Relaxed surfaces of NaSbO3 (Ima2)

Miller indices refer to the conventional cell with roughly a = 4.0 Å, b = 7.3 Å, c = 12.0 Å. A slab's termination, or an adsorbate's site, needn't be the most stable one. Unless it was free, the lattice is the bulk crystal's, which may come from another functional.

A (130) slab (12 Na, 36 O and 12 Sb atoms), relaxed in r2SCAN with the first 20 atoms held:
60
Lattice="9.2068 0 0 1.3437 9.1082 0 0 0 26.2669" pbc="T T F"
Na 4.973 4.294 11.547
O 2.297 0.238 11.596
Sb 8.497 3.656 11.665
O 0.38 2.192 11.882
O 2.493 6.745 11.999
O 9.848 5.146 12.2
O 5.453 6.572 12.317
Sb 4.164 7.863 12.533
O 7.106 4.39 12.603
Na 2.703 2.334 12.652
Na 7.532 6.503 13.615
O 4.856 2.448 13.664
Sb 1.849 5.865 13.734
O 2.939 4.401 13.95
O 5.052 8.954 14.067
O 3.2 7.355 14.268
O 8.012 8.781 14.385
Sb 5.379 0.964 14.601
Na 5.262 4.543 14.72
O 9.665 6.599 14.671
O 9.043 2.959 7.553
Na 8.954 0.696 7.745
O 6.111 3.061 7.759
O 7.377 5.766 7.935
O 4.468 0.764 8.147
Sb 7.762 4.037 8.336
Na 1.91 3.155 8.409
O 1.621 0.986 8.984
Sb 5.865 1.735 9.118
Na 7.429 7.5 9.237
O 7.192 0.445 9.253
Sb 3.237 0.379 9.657
O 10.055 7.31 9.726
O 9.135 4.534 9.948
O 2.836 4.543 10.035
O 7.079 3.156 10.118
O 5.133 7.776 10.058
Sb 1.509 5.757 10.443
O 4.452 1.793 10.506
Na 9.175 0.307 10.63
Na 9.937 8.913 15.637
O 7.812 4.694 15.761
Sb 4.32 8.184 15.824
O 6.081 2.294 16.149
O 1.794 4.893 16.209
O 5.328 6.694 16.232
O 4.417 0.461 16.319
O 2.88 9.064 16.541
Sb 9.388 5.69 16.61
O 8.746 1.787 17.014
Na 1.732 2.582 17.029
Sb 7.664 3.288 17.149
O 9.024 7.377 17.283
Sb 5.109 1.747 17.931
Na 6.836 7.408 17.858
O 8.828 4.528 18.12
O 3.455 2.38 18.332
Na 8.241 0.08 18.522
O 6.316 3.238 18.508
O 5.989 0.323 18.714

A (130) slab (12 Na, 36 O and 12 Sb atoms), relaxed in r2SCAN with the first 24 atoms held:
60
Lattice="9.2068 0 0 1.3437 9.1082 0 0 0 28.2364" pbc="T T F"
O 1.082 7.137 11.547
O 9.14 4.535 11.949
O 7.289 2.937 12.151
O 2.894 4.363 12.268
Sb 1.605 5.654 12.484
Na 0.144 0.125 12.603
O 4.547 2.181 12.553
O 2.297 0.238 13.615
Na 4.973 4.294 13.565
Sb 8.497 3.656 13.684
O 0.38 2.192 13.9
O 2.493 6.745 14.017
O 9.848 5.146 14.219
O 5.453 6.572 14.336
O 7.106 4.39 14.622
Sb 4.164 7.863 14.552
Na 2.703 2.334 14.671
Na 7.532 6.503 15.634
O 4.856 2.448 15.683
Sb 1.849 5.865 15.753
O 2.939 4.401 15.969
O 5.052 8.954 16.086
O 3.2 7.355 16.287
O 9.665 6.599 16.69
O 5.731 2.589 7.321
O 5.692 9.055 7.654
Na 6.186 4.652 8.23
Sb 5.913 1.05 8.288
O 8.545 8.854 8.487
O 8.159 4.69 9.315
Sb 5.077 8.228 9.285
O 5.921 6.611 9.53
Na 10.495 8.979 9.556
O 6.668 2.236 9.92
O 3.393 8.58 9.878
O 4.801 0.619 10.089
Na 8.193 6.966 10.263
O 0.415 1.93 10.504
Sb 8.363 3.281 10.467
Sb 5.95 1.407 11.641
Na 2.476 2.059 11.573
O 8.352 9.054 11.971
O 8.052 8.795 16.265
Sb 5.416 0.947 16.595
Na 5.278 4.479 16.663
O 5.708 6.499 17.732
Sb 4.554 7.941 17.769
Na 10.14 8.647 17.974
O 6.364 1.968 18.147
O 4.492 0.357 18.316
O 7.901 4.523 18.359
O 0.273 1.735 18.706
Na 7.813 6.664 18.68
O 3.19 8.349 18.922
Sb 8.002 2.806 18.951
O 8.221 8.575 19.75
Sb 5.775 0.932 19.949
Na 2.172 1.186 20.006
O 7.095 2.318 20.582
O 4.279 1.336 20.915

A (011) slab (12 Na, 36 O and 12 Sb atoms), relaxed in r2SCAN with the first 26 atoms held:
60
Lattice="7.3042 0 0 -2.1504 7.6291 0 0 0 33.4946" pbc="T T F"
O 1.672 1.501 13.17
O 0.597 5.315 13.17
Na -0.182 3.037 13.635
Na -1.257 6.852 13.635
O 6.559 0.819 14.296
O 5.484 4.634 14.296
Sb 5.9 0.634 15.994
Sb 4.825 4.448 15.994
O 5.856 2.68 16.368
O 4.781 6.495 16.368
O 4.274 0.175 16.719
O 3.199 3.99 16.719
O -0.189 0.976 17.608
O -1.265 4.791 17.608
Na 2.729 1.799 17.713
Na 1.654 5.613 17.713
Sb -0.637 2.909 18.236
Sb -1.712 6.723 18.236
O 1.116 3.403 18.419
O 0.041 7.217 18.419
O 5.294 2.521 19.395
O 4.218 6.336 19.395
Na 4.516 0.243 19.86
Na 3.44 4.058 19.86
O 2.877 1.84 20.521
O 1.802 5.655 20.521
Na 2.813 1.824 7.32
O 1.604 3.474 8.03
O 0.506 7.415 8.035
Sb 1.147 3.428 9.801
Sb 0.081 7.212 9.802
O 2.218 1.656 10.149
O 1.132 5.465 10.145
O -0.435 2.976 10.624
O -1.494 6.775 10.646
O 2.434 3.78 11.361
O 1.366 7.585 11.358
Na 6.419 0.777 11.631
Na 5.339 4.596 11.636
Sb 3.037 1.885 12.002
Sb 1.966 5.701 12.008
O 4.779 2.376 12.262
O 3.707 6.192 12.277
Sb 0.98 5.429 22.141
Sb 2.106 1.618 22.167
O -0.753 4.953 22.52
O 1.945 3.647 22.576
O 0.921 7.454 22.57
O 0.467 1.144 22.881
Na 6.056 2.912 23.576
Na 5.09 6.453 23.569
O 3.366 1.973 23.724
O 2.019 5.723 23.888
Sb 3.855 0.068 24.46
Sb 2.73 3.849 24.463
O 5.65 0.485 24.648
O 4.47 4.423 24.575
Na 0.573 1.162 25.544
O 1.386 3.269 25.553
O 0.283 7.503 25.588
